Relaxed crystal structures

RbGaBr4 (Pnma), relaxed in HSEsol:
{"group": "Pnma", "cell": {"a": 11.428, "b": 7.453, "c": 10.147}, "sites": [["Rb", "4c", 0.1915, 0.25, 0.2109], ["Ga", "4c", 0.0639, 0.25, 0.6886], ["Br", "4c", 0.233, 0.25, 0.5621], ["Br", "4c", 0.3943, 0.25, 0.9355], ["Br", "8d", 0.0673, 0.5009, 0.8258]]}

RbGaF4 (P4/mbm), relaxed in HSEsol:
{"group": "P4/mbm", "cell": {"a": 5.253, "c": 6.32}, "sites": [["Rb", "2c", 0, 0.5, 0.5], ["Ga", "2a", 0, 0, 0], ["F", "4g", 0.1905, 0.6905, 0], ["F", "4e", 0, 0, 0.2889]]}

TlGaF4 (P4/mbm), relaxed in HSEsol:
{"group": "P4/mbm", "cell": {"a": 5.237, "c": 6.372}, "sites": [["Tl", "2c", 0, 0.5, 0.5], ["Ga", "2a", 0, 0, 0], ["F", "4g", 0.1901, 0.6901, 0], ["F", "4e", 0, 0, 0.2876]]}

GaNbO4 (P2/c), relaxed in HSEsol:
{"group": "P2/c", "cell": {"a": 4.575, "b": 5.519, "c": 4.906, "beta": 89.16}, "sites": [["Ga", "2f", 0.5, 0.6662, 0.25], ["Nb", "2e", 0, 0.1847, 0.25], ["O", "4g", 0.2274, 0.887, 0.4207], ["O", "4g", 0.2712, 0.3863, 0.4219]]}

GaTaO4 (P2/c), relaxed in HSEsol:
{"group": "P2/c", "cell": {"a": 4.567, "b": 5.525, "c": 4.93, "beta": 89.42}, "sites": [["Ga", "2f", 0.5, 0.6622, 0.25], ["Ta", "2e", 0, 0.1804, 0.25], ["O", "4g", 0.2277, 0.8867, 0.419], ["O", "4g", 0.2714, 0.3866, 0.4211]]}

GaTaO4 (I41md), relaxed in HSEsol:
{"group": "I4_1md", "cell": {"a": 6.512, "c": 6.009}, "sites": [["Ga", "4a", 0, 0, 0], ["Ta", "4a", 0, 0, 0.5103], ["O", "8b", 0, 0.2994, 0.9933], ["O", "8b", 0, 0.3045, 0.499]]}

GaTaO4 (Pbcn), relaxed in HSEsol:
{"group": "Pbcn", "cell": {"a": 4.473, "b": 11.501, "c": 4.815}, "sites": [["Ga", "4c", 0, 0.0667, 0.25], ["Ta", "4c", 0, 0.3297, 0.25], ["O", "8d", 0.2592, 0.4402, 0.4181], ["O", "8d", 0.2294, 0.1913, 0.425]]}

GaTaO4 (P21), relaxed in HSEsol:
{"group": "P2_1", "cell": {"a": 4.9, "b": 4.766, "c": 5.188, "beta": 96.47}, "sites": [["Ta", "2a", 0.2748, 0.04, 0.9622], ["Ga", "2a", 0.7484, 0.9858, 0.5489], ["O", "2a", 0.0453, 0.2877, 0.127], ["O", "2a", 0.9119, 0.6987, 0.3667], ["O", "2a", 0.4124, 0.7178, 0.1709], ["O", "2a", 0.5337, 0.2288, 0.3024]]}

GaTaO4 (Pc), relaxed in HSEsol:
{"group": "Pc", "cell": {"a": 4.823, "b": 4.8, "c": 5.197, "beta": 96.48}, "sites": [["Ta", "2a", 0.275, 0.7799, 0.208], ["Ga", "2a", 0.7494, 0.7187, 0.7982], ["O", "2a", 0.0533, 0.036, 0.3788], ["O", "2a", 0.926, 0.4361, 0.6247], ["O", "2a", 0.4155, 0.4528, 0.3978], ["O", "2a", 0.5306, 0.9521, 0.5447]]}

GaTaO4 (Pca21), relaxed in HSEsol:
{"group": "Pca2_1", "cell": {"a": 4.82, "b": 5.014, "c": 9.539}, "sites": [["Ta", "4a", 0.2349, 0.7745, 0.386], ["Ga", "4a", 0.7671, 0.7187, 0.6295], ["O", "4a", 0.3856, 0.0997, 0.2834], ["O", "4a", 0.6279, 0.3809, 0.7119], ["O", "4a", 0.423, 0.4503, 0.4678], ["O", "4a", 0.5204, 0.9381, 0.5119]]}

GaSbO4 (I41md), relaxed in HSEsol:
{"group": "I4_1md", "cell": {"a": 6.453, "c": 6.043}, "sites": [["Ga", "4a", 0, 0, 0], ["Sb", "4a", 0, 0, 0.514], ["O", "8b", 0, 0.3025, 1.0051], ["O", "8b", 0, 0.3082, 0.5086]]}
